Relaxed structures from a DFT study of these cases:
- the reaction NH2* + BuSH → SBu* + NH3 (BuSH = butanethiol) on AlN(0001), with NH2 on three in four of the top Al atoms and NH3 on the rest
- butanethiol adsorbed on AlN(0001), with NH2 on three in four of the top Al atoms and NH3 on the rest

They can include metastable forms and reference structures, such as a clean host or a free molecule. Learned potentials proposed many of the starting structures, and made any amorphous part.

A slab (Al48C4H46N60S), relaxed in r2SCAN+rVV10 with the first 57 atoms held:
159
Lattice="10.7517 0 0 -5.3759 9.3113 0 0 0 32.5" pbc="T T F"
H 1.787 0.009 6
H -0.886 1.552 6
H 1.786 3.095 6
H 7.163 3.113 6
H 4.49 4.656 6
H 1.787 6.216 6
H 7.163 6.199 6
H -0.885 7.759 6
H 1.787 9.303 6
N 7.169 0.002 7.022
N 4.48 1.552 7.023
N 9.854 1.552 7.022
N 1.793 3.106 7.022
N 7.169 3.103 7.022
N -0.896 4.656 7.023
N 4.478 4.656 7.022
N -3.583 6.209 7.023
N 1.793 6.206 7.022
N -0.897 7.76 7.023
N 4.48 7.759 7.023
N -3.583 9.31 7.023
Al 3.621 0.063 7.587
Al 0.896 1.552 7.617
Al 6.199 1.552 7.587
Al 3.62 3.04 7.587
Al -1.755 3.167 7.587
Al 0.823 4.656 7.587
Al 6.272 4.656 7.617
Al -1.755 6.144 7.587
Al 3.62 6.271 7.587
Al 0.896 7.76 7.617
Al 6.199 7.759 7.587
Al 3.621 9.248 7.587
N 3.584 0 9.482
N 8.96 0 9.482
N 0.896 1.552 9.482
N 6.272 1.552 9.482
N -1.792 3.104 9.482
N 3.584 3.104 9.482
N 0.896 4.656 9.482
N 6.272 4.656 9.482
N -1.792 6.208 9.482
N 3.584 6.208 9.482
N -4.48 7.759 9.482
N 0.896 7.759 9.482
Al 1.792 0 10.07
Al 7.168 0 10.07
Al -0.896 1.552 10.07
Al 4.48 1.552 10.07
Al 1.792 3.104 10.07
Al 7.168 3.104 10.07
Al -0.896 4.656 10.07
Al 4.48 4.656 10.07
Al -3.584 6.208 10.07
Al 1.792 6.208 10.07
Al -0.896 7.759 10.07
Al 4.48 7.759 10.07
N 1.791 0.006 11.948
N -0.889 1.553 11.947
N 7.165 3.11 11.947
N 7.164 6.204 11.948
N -0.891 7.758 11.948
N 1.789 9.306 11.947
N 4.477 1.553 11.956
N 1.789 3.103 11.955
N -0.894 4.657 11.957
N 4.482 4.654 11.954
N 1.792 6.21 11.954
N 4.48 7.757 11.957
Al 8.958 0.005 12.554
Al 0.898 1.553 12.583
Al 6.276 1.552 12.553
Al 3.579 3.108 12.572
Al 8.957 3.1 12.555
Al 0.901 4.658 12.573
Al 6.27 4.658 12.583
Al -1.797 6.212 12.56
Al 3.583 6.202 12.571
Al -4.473 7.761 12.559
Al 0.896 7.757 12.583
Al -1.794 9.305 12.559
N 8.96 0.007 14.43
N 6.277 1.551 14.428
N 8.955 3.1 14.431
N -1.802 6.212 14.439
N -4.471 7.766 14.437
N -1.791 9.301 14.438
N 0.899 1.554 14.464
N 3.577 3.101 14.461
N 0.895 4.664 14.463
N 6.267 4.658 14.462
N 3.589 6.203 14.46
N 0.896 7.756 14.463
Al 4.487 1.543 14.975
Al -0.909 4.655 14.979
Al 4.485 7.769 14.974
Al 1.798 0.006 15.075
Al 7.169 0.003 15.062
Al 9.854 1.552 15.068
Al 1.781 3.106 15.093
Al 7.167 3.103 15.065
Al 4.483 4.646 15.095
Al 1.799 6.217 15.095
Al 7.158 6.21 15.075
Al -0.893 7.751 15.074
N 7.117 0.009 16.922
N 1.872 0.085 16.936
N -0.882 1.531 16.935
N 4.523 1.455 16.91
N 1.649 3.149 16.941
N 7.195 3.143 16.925
N 4.511 4.515 16.941
N -1.006 4.677 16.917
N 7.049 6.24 16.932
N 1.895 6.313 16.943
N -0.867 7.648 16.935
N 4.538 7.834 16.906
H 5.371 0.922 17.186
H 3.662 0.977 17.227
H -0.077 2.097 17.214
H 6.316 3.571 17.221
H -1.891 4.214 17.2
H -0.989 5.666 17.223
H 5.379 7.325 17.231
H 1.825 8.346 17.218
H 4.581 8.823 17.202
H 1.096 0.607 17.328
H 9.082 2.027 17.34
H 4.581 2.397 17.302
H -0.219 4.161 17.313
H 7.016 5.312 17.34
H 3.693 7.414 17.297
H -0.044 8.09 17.332
H 7.913 0.461 17.359
H 7.167 2.228 17.359
H 1.772 4.044 17.394
H 3.682 4.175 17.407
H 2.597 5.757 17.411
H -2.913 6.673 17.398
H -1.636 8.132 17.387
H -3.566 8.499 17.404
H 2.037 2.425 17.529
H 4.959 5.207 17.526
H 1.067 6.359 17.521
H 10.155 0.668 19.093
H 5.627 2.941 19.437
H 5.777 0.411 19.458
H 7.872 1.779 19.481
H 2.591 8.554 19.493
H 4.234 2.207 20.245
S 10.118 0.013 20.276
C 6.051 1.011 20.334
C 5.316 2.345 20.3
C 2.927 9.166 20.334
C 7.567 1.185 20.351
H 5.738 0.437 21.213
H 7.875 1.76 21.231
H 5.531 2.935 21.194
H 2.724 8.6 21.245

A slab (Al48C4H46N60S), relaxed in r2SCAN+rVV10 with the first 57 atoms held:
159
Lattice="10.7517 0 0 -5.3759 9.3113 0 0 0 32.5" pbc="T T F"
H 1.787 0.009 6
H -0.886 1.552 6
H 1.786 3.095 6
H 7.163 3.113 6
H 4.49 4.656 6
H 1.787 6.216 6
H 7.163 6.199 6
H -0.885 7.759 6
H 1.787 9.303 6
N 7.169 0.002 7.022
N 4.48 1.552 7.023
N 9.854 1.552 7.022
N 1.793 3.106 7.022
N 7.169 3.103 7.022
N -0.896 4.656 7.023
N 4.478 4.656 7.022
N -3.583 6.209 7.023
N 1.793 6.206 7.022
N -0.897 7.76 7.023
N 4.48 7.759 7.023
N -3.583 9.31 7.023
Al 3.621 0.063 7.587
Al 0.896 1.552 7.617
Al 6.199 1.552 7.587
Al 3.62 3.04 7.587
Al -1.755 3.167 7.587
Al 0.823 4.656 7.587
Al 6.272 4.656 7.617
Al -1.755 6.144 7.587
Al 3.62 6.271 7.587
Al 0.896 7.76 7.617
Al 6.199 7.759 7.587
Al 3.621 9.248 7.587
N 3.584 0 9.482
N 8.96 0 9.482
N 0.896 1.552 9.482
N 6.272 1.552 9.482
N -1.792 3.104 9.482
N 3.584 3.104 9.482
N 0.896 4.656 9.482
N 6.272 4.656 9.482
N -1.792 6.208 9.482
N 3.584 6.208 9.482
N -4.48 7.759 9.482
N 0.896 7.759 9.482
Al 1.792 0 10.07
Al 7.168 0 10.07
Al -0.896 1.552 10.07
Al 4.48 1.552 10.07
Al 1.792 3.104 10.07
Al 7.168 3.104 10.07
Al -0.896 4.656 10.07
Al 4.48 4.656 10.07
Al -3.584 6.208 10.07
Al 1.792 6.208 10.07
Al -0.896 7.759 10.07
Al 4.48 7.759 10.07
N 1.791 0.007 11.946
N 7.162 6.203 11.946
N -0.89 7.757 11.945
N -0.892 1.549 11.951
N 4.48 1.554 11.958
N 1.787 3.103 11.951
N 7.169 3.109 11.951
N -0.894 4.654 11.958
N 4.484 4.652 11.951
N 1.794 6.212 11.951
N 4.478 7.759 11.958
N 1.788 9.31 11.951
Al 8.955 0.003 12.566
Al 0.896 1.554 12.584
Al 6.277 1.557 12.564
Al 3.575 3.108 12.567
Al 8.96 3.096 12.566
Al 0.903 4.661 12.567
Al 6.271 4.655 12.583
Al -1.798 6.211 12.553
Al 3.586 6.199 12.567
Al -4.473 7.762 12.554
Al 0.897 7.759 12.579
Al -1.793 9.305 12.553
N 6.274 1.565 14.448
N -1.783 3.094 14.449
N -1.804 6.21 14.429
N -4.47 7.768 14.429
N -1.79 9.298 14.428
N 0.897 1.555 14.464
N 3.564 3.101 14.452
N 0.902 4.675 14.452
N 6.271 4.654 14.463
N 3.599 6.194 14.452
N 0.896 7.758 14.457
N 3.573 9.308 14.45
Al 4.473 1.546 14.967
Al -0.899 4.661 14.966
Al 4.49 7.759 14.972
Al 1.801 0.005 15.065
Al 7.153 0.005 15.079
Al 9.859 1.538 15.091
Al 1.769 3.113 15.092
Al 7.18 3.112 15.088
Al 4.486 4.632 15.087
Al 1.81 6.226 15.082
Al 7.159 6.213 15.066
Al -0.898 7.748 15.059
N 1.878 0.095 16.927
N 6.994 0.056 16.921
N 9.886 1.385 16.935
N 4.422 1.478 16.898
N 1.587 3.165 16.932
N 7.291 3.219 16.931
N 4.53 4.442 16.931
N -0.954 4.746 16.896
N 7.039 6.239 16.927
N 1.956 6.367 16.922
N -0.863 7.654 16.93
N 4.58 7.755 16.904
H 1.037 0.573 17.247
H 5.214 0.9 17.207
H 3.521 1.035 17.179
H -1.856 4.35 17.197
H -0.898 5.747 17.167
H 5.416 7.196 17.179
H -0.024 8.159 17.218
H 4.688 8.731 17.213
H 4.515 2.432 17.26
H -0.183 4.204 17.291
H 7.059 5.275 17.256
H 3.71 7.36 17.271
H 7.171 0.921 17.408
H 9.047 1.114 17.426
H 1.753 4.029 17.428
H 3.667 4.187 17.392
H 2.603 5.735 17.373
H -2.931 6.675 17.403
H -1.619 8.171 17.366
H -3.539 8.51 17.399
H 1.977 8.581 17.447
H -0.356 2.078 17.466
H 1.876 2.394 17.517
H 7.933 2.64 17.45
H 6.432 3.344 17.451
H 5.033 5.098 17.513
H 1.134 6.434 17.509
H -0.494 6.747 19.075
H 0.073 9.164 19.448
H 5.841 2.328 19.467
H 2.024 7.575 19.473
H 7.805 0.73 19.611
S 0.119 6.286 20.189
C 1.321 7.652 20.308
C 7.086 0.84 20.433
C 6.439 2.218 20.375
H 7.181 3.018 20.384
C 0.681 9.029 20.35
H 5.77 2.371 21.225
H 1.883 7.453 21.224
H -0.008 9.086 21.199
H 7.667 0.74 21.356

A slab (Al48C4H46N60S), relaxed in r2SCAN+rVV10 with the first 57 atoms held:
159
Lattice="10.7517 0 0 -5.3759 9.3113 0 0 0 32.5" pbc="T T F"
H 1.787 0.009 6
H -0.886 1.552 6
H 1.786 3.095 6
H 7.163 3.113 6
H 4.49 4.656 6
H 1.787 6.216 6
H 7.163 6.199 6
H -0.885 7.759 6
H 1.787 9.303 6
N 7.169 0.002 7.022
N 4.48 1.552 7.023
N 9.854 1.552 7.022
N 1.793 3.106 7.022
N 7.169 3.103 7.022
N -0.896 4.656 7.023
N 4.478 4.656 7.022
N -3.583 6.209 7.023
N 1.793 6.206 7.022
N -0.897 7.76 7.023
N 4.48 7.759 7.023
N -3.583 9.31 7.023
Al 3.621 0.063 7.587
Al 0.896 1.552 7.617
Al 6.199 1.552 7.587
Al 3.62 3.04 7.587
Al -1.755 3.167 7.587
Al 0.823 4.656 7.587
Al 6.272 4.656 7.617
Al -1.755 6.144 7.587
Al 3.62 6.271 7.587
Al 0.896 7.76 7.617
Al 6.199 7.759 7.587
Al 3.621 9.248 7.587
N 3.584 0 9.482
N 8.96 0 9.482
N 0.896 1.552 9.482
N 6.272 1.552 9.482
N -1.792 3.104 9.482
N 3.584 3.104 9.482
N 0.896 4.656 9.482
N 6.272 4.656 9.482
N -1.792 6.208 9.482
N 3.584 6.208 9.482
N -4.48 7.759 9.482
N 0.896 7.759 9.482
Al 1.792 0 10.07
Al 7.168 0 10.07
Al -0.896 1.552 10.07
Al 4.48 1.552 10.07
Al 1.792 3.104 10.07
Al 7.168 3.104 10.07
Al -0.896 4.656 10.07
Al 4.48 4.656 10.07
Al -3.584 6.208 10.07
Al 1.792 6.208 10.07
Al -0.896 7.759 10.07
Al 4.48 7.759 10.07
N 1.791 0.007 11.946
N 7.162 6.203 11.946
N -0.89 7.757 11.945
N -0.891 1.549 11.951
N 4.48 1.554 11.958
N 1.787 3.103 11.951
N 7.169 3.109 11.951
N -0.894 4.654 11.958
N 4.484 4.651 11.951
N 1.794 6.212 11.951
N 4.479 7.759 11.957
N 1.788 9.31 11.951
Al 8.954 0.003 12.566
Al 0.896 1.554 12.584
Al 6.277 1.556 12.565
Al 3.575 3.108 12.568
Al 8.96 3.096 12.565
Al 0.903 4.66 12.566
Al 6.271 4.654 12.583
Al -1.798 6.211 12.553
Al 3.587 6.199 12.566
Al -4.473 7.763 12.554
Al 0.897 7.759 12.579
Al -1.793 9.304 12.553
N 6.274 1.564 14.448
N -1.783 3.093 14.449
N -1.804 6.21 14.429
N -4.469 7.768 14.429
N -1.789 9.298 14.43
N 0.897 1.555 14.464
N 3.564 3.101 14.453
N 0.902 4.674 14.451
N 6.271 4.654 14.462
N 3.599 6.194 14.45
N 0.895 7.759 14.457
N 3.573 9.308 14.45
Al 4.474 1.546 14.968
Al -0.899 4.661 14.965
Al 4.49 7.759 14.971
Al 1.801 0.005 15.065
Al 7.153 0.005 15.08
Al 9.859 1.538 15.09
Al 1.769 3.113 15.093
Al 7.18 3.111 15.088
Al 4.487 4.633 15.087
Al 1.81 6.226 15.078
Al 7.159 6.213 15.065
Al -0.897 7.747 15.06
N 6.996 0.049 16.922
N 1.877 0.097 16.927
N 9.885 1.383 16.935
N 4.421 1.475 16.901
N 1.586 3.162 16.932
N 7.286 3.218 16.931
N 4.526 4.443 16.931
N -0.956 4.743 16.894
N 7.037 6.238 16.926
N 1.959 6.363 16.918
N -0.859 7.651 16.931
N 4.58 7.754 16.903
H 1.031 0.567 17.245
H 5.211 0.894 17.209
H 3.518 1.035 17.179
H -1.857 4.347 17.195
H -0.898 5.743 17.167
H 5.417 7.195 17.177
H -0.019 8.157 17.218
H 4.686 8.729 17.213
H 4.517 2.427 17.266
H -0.185 4.2 17.29
H 7.055 5.274 17.254
H 3.71 7.356 17.27
H 7.175 0.908 17.422
H 9.044 1.112 17.421
H 6.424 3.352 17.444
H 1.749 4.021 17.439
H 3.665 4.175 17.387
H 2.61 5.725 17.357
H -2.933 6.672 17.404
H -1.614 8.162 17.375
H -3.529 8.514 17.403
H 1.973 8.566 17.442
H -0.361 2.079 17.468
H 1.866 2.384 17.513
H 7.922 2.64 17.458
H 5.018 5.103 17.518
H 1.136 6.415 17.504
H -0.447 6.71 19.079
H 6.162 2.208 19.502
H 2.13 7.379 19.463
H 0.262 9.07 19.466
H 8.037 0.504 19.596
S 0.159 6.19 20.171
C 1.436 7.484 20.301
C 7.341 0.646 20.432
C 6.77 2.057 20.398
H 7.554 2.815 20.4
C 0.873 8.894 20.359
H 1.987 7.246 21.213
H 0.201 8.985 21.218
H 7.933 0.505 21.343
H 6.126 2.239 21.262

A slab (Al48C4H46N60S), relaxed in r2SCAN+rVV10 with the first 57 atoms held:
159
Lattice="10.7517 0 0 -5.3759 9.3113 0 0 0 32.5" pbc="T T F"
H 1.787 0.009 6
H -0.886 1.552 6
H 1.786 3.095 6
H 7.163 3.113 6
H 4.49 4.656 6
H 1.787 6.216 6
H 7.163 6.199 6
H -0.885 7.759 6
H 1.787 9.303 6
N 7.169 0.002 7.022
N 4.48 1.552 7.023
N 9.854 1.552 7.022
N 1.793 3.106 7.022
N 7.169 3.103 7.022
N -0.896 4.656 7.023
N 4.478 4.656 7.022
N -3.583 6.209 7.023
N 1.793 6.206 7.022
N -0.897 7.76 7.023
N 4.48 7.759 7.023
N -3.583 9.31 7.023
Al 3.621 0.063 7.587
Al 0.896 1.552 7.617
Al 6.199 1.552 7.587
Al 3.62 3.04 7.587
Al -1.755 3.167 7.587
Al 0.823 4.656 7.587
Al 6.272 4.656 7.617
Al -1.755 6.144 7.587
Al 3.62 6.271 7.587
Al 0.896 7.76 7.617
Al 6.199 7.759 7.587
Al 3.621 9.248 7.587
N 3.584 0 9.482
N 8.96 0 9.482
N 0.896 1.552 9.482
N 6.272 1.552 9.482
N -1.792 3.104 9.482
N 3.584 3.104 9.482
N 0.896 4.656 9.482
N 6.272 4.656 9.482
N -1.792 6.208 9.482
N 3.584 6.208 9.482
N -4.48 7.759 9.482
N 0.896 7.759 9.482
Al 1.792 0 10.07
Al 7.168 0 10.07
Al -0.896 1.552 10.07
Al 4.48 1.552 10.07
Al 1.792 3.104 10.07
Al 7.168 3.104 10.07
Al -0.896 4.656 10.07
Al 4.48 4.656 10.07
Al -3.584 6.208 10.07
Al 1.792 6.208 10.07
Al -0.896 7.759 10.07
Al 4.48 7.759 10.07
N 1.79 0.007 11.946
N 7.162 6.203 11.946
N -0.89 7.756 11.945
N -0.892 1.55 11.951
N 4.48 1.554 11.957
N 1.786 3.103 11.952
N 7.169 3.11 11.95
N -0.894 4.654 11.958
N 4.484 4.652 11.952
N 1.795 6.211 11.951
N 4.479 7.758 11.958
N 1.788 9.31 11.95
Al 8.955 0.003 12.564
Al 0.895 1.554 12.584
Al 6.279 1.558 12.562
Al 3.576 3.108 12.566
Al 8.96 3.097 12.568
Al 0.902 4.661 12.569
Al 6.271 4.654 12.585
Al -1.799 6.21 12.554
Al 3.586 6.199 12.568
Al -4.473 7.763 12.555
Al 0.898 7.758 12.579
Al -1.793 9.304 12.551
N 6.275 1.566 14.443
N -1.805 6.209 14.429
N -4.469 7.769 14.431
N -1.789 9.298 14.425
N 3.573 9.309 14.446
N 0.896 1.554 14.464
N -1.784 3.094 14.452
N 3.565 3.101 14.451
N 0.901 4.675 14.456
N 6.271 4.653 14.466
N 3.598 6.195 14.454
N 0.898 7.757 14.455
Al 4.476 1.545 14.96
Al -0.901 4.662 14.973
Al 4.489 7.761 14.971
Al 1.803 0.005 15.067
Al 7.153 0.006 15.072
Al 9.856 1.537 15.091
Al 1.77 3.111 15.087
Al 7.181 3.109 15.096
Al 4.486 4.633 15.087
Al 1.809 6.226 15.086
Al 7.159 6.213 15.068
Al -0.896 7.748 15.056
N 6.993 0.041 16.914
N 1.889 0.1 16.93
N 9.914 1.394 16.933
N 4.435 1.465 16.888
N 1.596 3.167 16.931
N 7.271 3.213 16.94
N 4.525 4.449 16.931
N -0.951 4.741 16.905
N 7.032 6.234 16.929
N 1.947 6.365 16.933
N -0.846 7.631 16.916
N 4.578 7.772 16.903
H 5.236 0.885 17.179
H 3.535 1.016 17.165
H -1.851 4.351 17.212
H -0.88 5.745 17.176
H 5.414 7.216 17.183
H -0.029 8.152 17.231
H 4.68 8.754 17.198
H 1.043 0.564 17.254
H 4.527 2.413 17.261
H -0.181 4.184 17.284
H 7.05 5.267 17.25
H 3.71 7.375 17.274
H 7.256 0.876 17.415
H -0.272 2.085 17.414
H 6.401 3.363 17.436
H 1.779 4.042 17.4
H 3.67 4.18 17.396
H 2.598 5.748 17.399
H -2.942 6.664 17.416
H -1.619 8.083 17.39
H -3.508 8.516 17.405
H 1.965 8.531 17.395
H 9.092 1.207 17.485
H 1.914 2.405 17.514
H 7.896 2.659 17.506
H 5.026 5.109 17.512
H 1.117 6.462 17.503
H 5.924 1.396 19.314
H 3.807 0.039 19.401
H 0.662 8.213 19.527
H 2.911 9.228 19.46
H -1.458 6.836 19.556
C 6.261 0.912 20.233
S 8.084 0.951 20.294
H -2.921 7.476 20.313
C -1.235 8.85 20.317
C -1.831 7.45 20.38
C 0.291 8.831 20.354
H 3.764 0.143 21.149
H 5.948 1.543 21.069
H -1.566 6.95 21.315
H 0.641 8.362 21.279

A slab (Al48C4H46N60S), relaxed in r2SCAN+rVV10 with the first 57 atoms held:
159
Lattice="10.7517 0 0 -5.3759 9.3113 0 0 0 32.5" pbc="T T F"
H 1.787 0.009 6
H -0.886 1.552 6
H 1.786 3.095 6
H 7.163 3.113 6
H 4.49 4.656 6
H 1.787 6.216 6
H 7.163 6.199 6
H -0.885 7.759 6
H 1.787 9.303 6
N 7.169 0.002 7.022
N 4.48 1.552 7.023
N 9.854 1.552 7.022
N 1.793 3.106 7.022
N 7.169 3.103 7.022
N -0.896 4.656 7.023
N 4.478 4.656 7.022
N -3.583 6.209 7.023
N 1.793 6.206 7.022
N -0.897 7.76 7.023
N 4.48 7.759 7.023
N -3.583 9.31 7.023
Al 3.621 0.063 7.587
Al 0.896 1.552 7.617
Al 6.199 1.552 7.587
Al 3.62 3.04 7.587
Al -1.755 3.167 7.587
Al 0.823 4.656 7.587
Al 6.272 4.656 7.617
Al -1.755 6.144 7.587
Al 3.62 6.271 7.587
Al 0.896 7.76 7.617
Al 6.199 7.759 7.587
Al 3.621 9.248 7.587
N 3.584 0 9.482
N 8.96 0 9.482
N 0.896 1.552 9.482
N 6.272 1.552 9.482
N -1.792 3.104 9.482
N 3.584 3.104 9.482
N 0.896 4.656 9.482
N 6.272 4.656 9.482
N -1.792 6.208 9.482
N 3.584 6.208 9.482
N -4.48 7.759 9.482
N 0.896 7.759 9.482
Al 1.792 0 10.07
Al 7.168 0 10.07
Al -0.896 1.552 10.07
Al 4.48 1.552 10.07
Al 1.792 3.104 10.07
Al 7.168 3.104 10.07
Al -0.896 4.656 10.07
Al 4.48 4.656 10.07
Al -3.584 6.208 10.07
Al 1.792 6.208 10.07
Al -0.896 7.759 10.07
Al 4.48 7.759 10.07
N 1.791 0.008 11.946
N 7.163 6.204 11.946
N -0.89 7.757 11.946
N -0.893 1.55 11.952
N 4.481 1.554 11.958
N 1.786 3.103 11.951
N 7.169 3.108 11.952
N -0.895 4.655 11.958
N 4.484 4.651 11.95
N 1.793 6.213 11.951
N 4.478 7.76 11.957
N 1.788 9.31 11.951
Al 8.953 0.004 12.567
Al 0.895 1.553 12.583
Al 6.278 1.556 12.567
Al 3.575 3.106 12.564
Al 8.961 3.097 12.568
Al 0.902 4.661 12.567
Al 6.272 4.655 12.58
Al -1.798 6.212 12.555
Al 3.586 6.2 12.563
Al -4.473 7.763 12.553
Al 0.897 7.76 12.582
Al -1.793 9.304 12.553
N 3.563 3.098 14.448
N -1.805 6.212 14.431
N 3.599 6.194 14.446
N -4.471 7.769 14.429
N -1.79 9.299 14.428
N 0.896 1.554 14.463
N 6.275 1.564 14.452
N -1.783 3.097 14.454
N 0.901 4.674 14.452
N 6.272 4.655 14.459
N 0.896 7.76 14.461
N 3.571 9.309 14.452
Al 4.473 1.545 14.968
Al -0.899 4.665 14.976
Al 4.489 7.759 14.969
Al 1.801 0.005 15.064
Al 7.154 0.004 15.093
Al 9.858 1.539 15.091
Al 1.769 3.111 15.087
Al 7.178 3.114 15.089
Al 4.486 4.632 15.073
Al 1.811 6.225 15.076
Al 7.158 6.214 15.065
Al -0.897 7.751 15.066
N 1.873 0.096 16.927
N 7.003 0.06 16.936
N 9.888 1.385 16.935
N 4.421 1.467 16.9
N 1.587 3.165 16.929
N 7.291 3.222 16.933
N 4.526 4.434 16.913
N -0.95 4.759 16.907
N 7.031 6.233 16.93
N 1.956 6.365 16.913
N -0.868 7.641 16.928
N 4.573 7.752 16.901
H 1.025 0.567 17.24
H 5.213 0.884 17.206
H 3.519 1.024 17.176
H -1.85 4.366 17.212
H 7.053 5.262 17.241
H -0.889 5.763 17.182
H 5.405 7.189 17.179
H 4.682 8.727 17.211
H 4.515 2.421 17.261
H -0.183 4.214 17.304
H 3.694 7.361 17.257
H -0.036 8.122 17.264
H 7.169 0.925 17.428
H 9.049 1.11 17.423
H 7.946 2.64 17.434
H 1.752 4.04 17.406
H 3.655 4.183 17.36
H 2.593 5.737 17.384
H -2.925 6.654 17.397
H -1.629 8.127 17.39
H -3.541 8.507 17.392
H -0.358 2.084 17.463
H 1.892 2.401 17.517
H 6.431 3.32 17.457
H 5.021 5.092 17.499
H 1.138 6.485 17.494
H 1.954 8.586 17.484
H 5.26 3.379 19.57
H 2.893 4.399 19.612
H 5.98 4.98 19.714
H 3.594 6.008 19.73
S 0.753 6.292 20.159
C 5.569 4.144 20.287
C 3.241 5.156 20.325
H 6.373 3.728 20.896
C 4.394 4.59 21.147
H -0.154 6.468 21.133
C 2.078 5.591 21.204
H 4.028 3.743 21.738
H 1.683 4.735 21.753
H 4.725 5.348 21.865
H 2.407 6.346 21.92

A slab (Al48C4H46N60S), relaxed in r2SCAN+rVV10 with the first 57 atoms held:
159
Lattice="10.7517 0 0 -5.3759 9.3113 0 0 0 32.5" pbc="T T F"
H 1.787 0.009 6
H -0.886 1.552 6
H 1.786 3.095 6
H 7.163 3.113 6
H 4.49 4.656 6
H 1.787 6.216 6
H 7.163 6.199 6
H -0.885 7.759 6
H 1.787 9.303 6
N 7.169 0.002 7.022
N 4.48 1.552 7.023
N 9.854 1.552 7.022
N 1.793 3.106 7.022
N 7.169 3.103 7.022
N -0.896 4.656 7.023
N 4.478 4.656 7.022
N -3.583 6.209 7.023
N 1.793 6.206 7.022
N -0.897 7.76 7.023
N 4.48 7.759 7.023
N -3.583 9.31 7.023
Al 3.621 0.063 7.587
Al 0.896 1.552 7.617
Al 6.199 1.552 7.587
Al 3.62 3.04 7.587
Al -1.755 3.167 7.587
Al 0.823 4.656 7.587
Al 6.272 4.656 7.617
Al -1.755 6.144 7.587
Al 3.62 6.271 7.587
Al 0.896 7.76 7.617
Al 6.199 7.759 7.587
Al 3.621 9.248 7.587
N 3.584 0 9.482
N 8.96 0 9.482
N 0.896 1.552 9.482
N 6.272 1.552 9.482
N -1.792 3.104 9.482
N 3.584 3.104 9.482
N 0.896 4.656 9.482
N 6.272 4.656 9.482
N -1.792 6.208 9.482
N 3.584 6.208 9.482
N -4.48 7.759 9.482
N 0.896 7.759 9.482
Al 1.792 0 10.07
Al 7.168 0 10.07
Al -0.896 1.552 10.07
Al 4.48 1.552 10.07
Al 1.792 3.104 10.07
Al 7.168 3.104 10.07
Al -0.896 4.656 10.07
Al 4.48 4.656 10.07
Al -3.584 6.208 10.07
Al 1.792 6.208 10.07
Al -0.896 7.759 10.07
Al 4.48 7.759 10.07
N 1.791 0.007 11.946
N 7.162 6.203 11.946
N -0.889 7.757 11.946
N -0.892 1.549 11.951
N 4.48 1.554 11.958
N 1.787 3.103 11.951
N 7.168 3.108 11.951
N -0.894 4.655 11.958
N 4.483 4.651 11.952
N 1.794 6.213 11.951
N 4.478 7.758 11.957
N 1.787 9.31 11.95
Al 8.953 0.002 12.563
Al 0.896 1.554 12.581
Al 6.278 1.556 12.567
Al 3.576 3.107 12.569
Al 8.959 3.097 12.565
Al 0.903 4.661 12.567
Al 6.271 4.653 12.584
Al -1.798 6.212 12.552
Al 3.586 6.199 12.567
Al -4.474 7.763 12.553
Al 0.898 7.76 12.582
Al -1.792 9.305 12.554
N -1.784 3.095 14.448
N -1.804 6.213 14.427
N -4.47 7.771 14.428
N -1.788 9.299 14.43
N 3.57 9.306 14.445
N 0.897 1.555 14.46
N 6.276 1.564 14.45
N 3.565 3.1 14.456
N 0.902 4.675 14.453
N 6.271 4.653 14.463
N 3.598 6.194 14.453
N 0.898 7.758 14.46
Al 4.477 1.545 14.972
Al -0.901 4.664 14.964
Al 4.489 7.761 14.97
Al 1.802 0.006 15.065
Al 7.155 0.005 15.089
Al 9.856 1.535 15.079
Al 1.768 3.11 15.086
Al 7.182 3.11 15.096
Al 4.486 4.634 15.086
Al 1.81 6.226 15.086
Al 7.158 6.215 15.061
Al -0.895 7.749 15.063
N 1.886 0.107 16.926
N 7.004 0.07 16.931
N 9.914 1.385 16.919
N 4.429 1.471 16.904
N 1.583 3.172 16.936
N 7.268 3.224 16.936
N 4.533 4.459 16.932
N -0.935 4.749 16.894
N 7.038 6.235 16.921
N 1.948 6.365 16.928
N -0.843 7.636 16.926
N 4.578 7.776 16.902
H 5.225 0.895 17.212
H 3.528 1.023 17.177
H -1.826 4.356 17.219
H 7.074 5.261 17.223
H -0.867 5.755 17.165
H 5.413 7.222 17.183
H -0.02 8.153 17.235
H 4.678 8.759 17.198
H 1.034 0.561 17.253
H 4.519 2.42 17.275
H -0.153 4.197 17.259
H 3.71 7.381 17.273
H 7.198 0.945 17.398
H 9.067 1.219 17.441
H -0.289 2.097 17.387
H 6.396 3.374 17.428
H 1.81 4.05 17.382
H 3.681 4.208 17.412
H 2.603 5.766 17.409
H -2.93 6.664 17.399
H -1.611 8.102 17.395
H -3.496 8.525 17.405
H 1.926 2.411 17.508
H 7.908 2.717 17.529
H 5.046 5.125 17.495
H 1.13 6.5 17.506
H 1.994 8.609 17.471
H 7.675 4.976 19.53
H -0.386 3.064 19.593
H -3.87 7.434 19.569
H -1.419 5.52 19.695
H -2.194 7.961 19.731
S 9.259 2.533 20.142
C -2.307 5.226 20.267
C -3.076 7.64 20.292
H -3.397 8.476 20.915
C -1.989 3.999 21.104
C -2.768 6.403 21.124
H 7.876 3.669 21.653
H 7.096 6.108 21.693
H -1.216 4.214 21.845
H -1.994 6.637 21.863
